Relaxed point defects in Pb2ZrTiO6 (P4mm)

Each is one defect in a periodic cell, named by the atoms that it adds and removes. Nearby atoms may have rearranged, and its site needn't be the most stable one. Unless it was free, the lattice is the bulk crystal's, which may come from another functional.

One interstitial Li atom (LiO48Pb16Ti8Zr8), relaxed in r2SCAN with the lattice free:
81
Lattice="11.3756 0.023 0.0249 0.023 11.3756 -0.025 -5.6568 5.6569 8.5325" pbc="T T T"
O 1.45 4.236 1.427
O 1.463 7.156 1.447
O 1.442 1.486 1.458
O 7.165 1.462 1.496
O 9.92 1.472 1.517
O 4.2 4.244 1.458
O 7.132 4.189 1.486
O 9.906 4.246 1.472
O 4.237 7.142 1.492
O 7.173 7.153 1.504
O 9.917 7.168 1.491
O 1.521 9.93 1.461
O 4.247 9.897 1.471
O 7.191 9.894 1.502
O 9.932 9.912 1.504
O 4.211 1.475 1.626
Ti 8.571 2.844 1.809
Ti 2.819 2.867 1.803
Zr 0.007 5.679 1.799
Zr 5.706 5.684 1.814
Ti 2.865 8.49 1.784
Zr 0.025 11.356 1.789
Zr 5.732 11.353 1.78
Ti 8.557 8.527 1.895
O 2.795 2.891 3.576
O 8.489 2.89 3.6
O 2.82 8.572 3.575
O 8.583 8.502 3.653
Li 4.166 12.919 3.702
O 5.744 5.616 3.811
O -0.031 5.717 3.787
O 0.093 11.317 3.786
O 5.635 11.45 3.768
Pb 6.224 3.022 4.138
Pb 2.687 10.837 4.113
Pb -2.736 5.733 4.243
Pb -0.047 8.422 4.243
Pb 0.159 14.154 4.228
Pb 2.907 5.551 4.253
Pb 5.741 8.502 4.28
Pb -2.793 11.321 4.255
O 1.486 4.2 5.74
O 7.163 9.922 5.743
O -1.436 12.796 5.739
O 4.223 12.862 5.683
O -1.429 4.184 5.794
O 7.222 4.219 5.815
O 4.189 4.268 5.827
O -1.448 7.135 5.778
O 1.502 7.115 5.794
O 4.265 7.146 5.764
O 7.167 7.169 5.786
O 1.491 9.839 5.79
O -1.46 9.894 5.761
O 4.228 9.864 5.757
O 1.441 12.872 5.802
O 7.221 12.857 5.757
Zr 5.663 11.422 6.027
Zr 0.04 5.647 6.113
Zr 5.704 5.664 6.119
Zr 0.045 11.358 6.094
Ti 2.913 14.172 6.133
Ti 2.882 8.438 6.209
Ti -2.837 8.523 6.156
Ti -2.729 14.18 6.185
O -2.838 8.524 7.913
O -2.759 14.185 7.935
O 2.918 14.167 7.895
O 2.876 8.468 7.96
O 5.642 11.443 8.021
O 0.012 5.674 8.091
O 5.71 5.683 8.093
O 0.026 11.352 8.068
Pb 0.075 8.495 8.523
Pb 5.754 8.49 8.487
Pb -2.781 11.308 8.462
Pb 2.935 11.381 8.477
Pb 5.703 14.149 8.476
Pb 0.104 14.15 8.496
Pb -2.785 16.986 8.498
Pb 2.935 16.981 8.496
